Relaxed structures: Hf(0001) on YOF(0001) (rhombohedral oxyfluoride structure)

The metal film is strained to fit the substrate, and the learned potential PET-MAD placed it. DFT then relaxed the substrate's upper half and the film's two nearest planes, with the rest of the film rigid.

The substrate's slab alone (28 F, 28 O and 28 Y atoms), relaxed in r2SCAN+rVV10:
84
Lattice="-1.893 9.8363 0 -7.572 -6.5575 0 0 0 32.1108" pbc="T T F"
F -5.68 -3.28 5.5
F -7.573 -0.001 5.5
F -3.787 -0.001 5.5
F -0.001 -0.001 5.5
F -5.68 3.277 5.5
F -1.894 3.277 5.5
F -3.787 6.556 5.5
Y -7.572 -2.187 6.562
Y -3.787 -2.187 6.562
Y -5.679 1.092 6.562
Y -1.893 1.092 6.562
Y -7.572 4.37 6.562
Y -3.787 4.37 6.562
Y -1.893 7.649 6.562
O -7.573 -4.373 7.127
O -5.68 -1.094 7.127
O -1.894 -1.094 7.127
O -7.573 2.185 7.127
O -3.787 2.185 7.127
O -5.68 5.463 7.127
O -1.894 5.463 7.127
O -7.572 -2.187 8.813
O -3.786 -2.187 8.813
O -5.679 1.092 8.813
O -1.893 1.092 8.813
O -7.572 4.371 8.813
O -3.786 4.371 8.813
O -1.893 7.65 8.813
Y -7.572 -4.372 9.375
Y -5.679 -1.094 9.375
Y -1.893 -1.094 9.375
Y -7.572 2.185 9.375
Y -3.786 2.185 9.375
Y -5.679 5.464 9.375
Y -1.893 5.464 9.375
F -5.679 -3.279 10.426
F -7.572 0 10.426
F -3.786 0 10.426
F 0 0 10.426
F -5.679 3.279 10.426
F -1.893 3.279 10.426
F -3.786 6.557 10.426
F -7.572 -4.372 11.783
F -5.679 -1.093 11.783
F -1.893 -1.093 11.783
F -7.572 2.186 11.783
F -3.786 2.186 11.783
F -5.679 5.465 11.783
F -1.893 5.465 11.783
Y -5.679 -3.28 12.832
Y -7.572 -0.001 12.832
Y -3.786 -0.001 12.832
Y 0 -0.001 12.832
Y -5.679 3.278 12.832
Y -1.893 3.278 12.832
Y -3.786 6.557 12.832
O -7.572 -2.187 13.394
O -3.787 -2.187 13.394
O -5.68 1.092 13.394
O -1.893 1.092 13.394
O -7.572 4.371 13.394
O -3.787 4.371 13.394
O -1.893 7.65 13.394
O -5.68 -3.28 15.077
O -7.573 -0.001 15.077
O -3.787 -0.001 15.077
O -0.001 -0.001 15.077
O -5.68 3.278 15.077
O -1.894 3.278 15.077
O -3.787 6.556 15.077
Y -7.573 -2.187 15.642
Y -3.787 -2.187 15.642
Y -5.68 1.092 15.642
Y -1.894 1.092 15.642
Y -7.573 4.371 15.642
Y -3.787 4.371 15.642
Y -1.894 7.649 15.642
F -7.573 -4.373 16.704
F -5.68 -1.094 16.704
F -1.894 -1.094 16.704
F -7.573 2.185 16.704
F -3.787 2.185 16.704
F -5.68 5.464 16.704
F -1.894 5.464 16.704

The strained film alone (36 Hf atoms), relaxed in r2SCAN+rVV10:
36
Lattice="-1.893 9.8363 0 -7.572 -6.5575 0 0 0 32.1108" pbc="T T F"
Hf -6.851 -4.446 19.138
Hf -4.327 -2.26 19.138
Hf -7.482 -1.167 19.138
Hf -1.803 -0.074 19.138
Hf -4.958 1.018 19.138
Hf -8.113 2.111 19.138
Hf -2.434 3.204 19.138
Hf -5.589 4.297 19.138
Hf -3.065 6.483 19.138
Hf -6.22 -2.624 21.433
Hf -3.696 -0.438 21.432
Hf -6.851 0.655 21.432
Hf -1.172 1.748 21.433
Hf -4.327 2.841 21.432
Hf -7.482 3.934 21.433
Hf -1.803 5.027 21.433
Hf -4.958 6.119 21.433
Hf -2.434 8.305 21.432
Hf -6.854 -4.444 23.965
Hf -4.33 -2.258 23.965
Hf -7.485 -1.165 23.965
Hf -1.806 -0.072 23.965
Hf -4.961 1.021 23.965
Hf -8.116 2.113 23.965
Hf -2.437 3.206 23.965
Hf -5.592 4.299 23.965
Hf -3.068 6.485 23.965
Hf -6.223 -2.623 26.479
Hf -3.699 -0.437 26.479
Hf -6.854 0.656 26.479
Hf -1.175 1.749 26.479
Hf -4.33 2.842 26.479
Hf -7.485 3.935 26.479
Hf -1.806 5.028 26.479
Hf -4.961 6.121 26.479
Hf -2.437 8.307 26.479
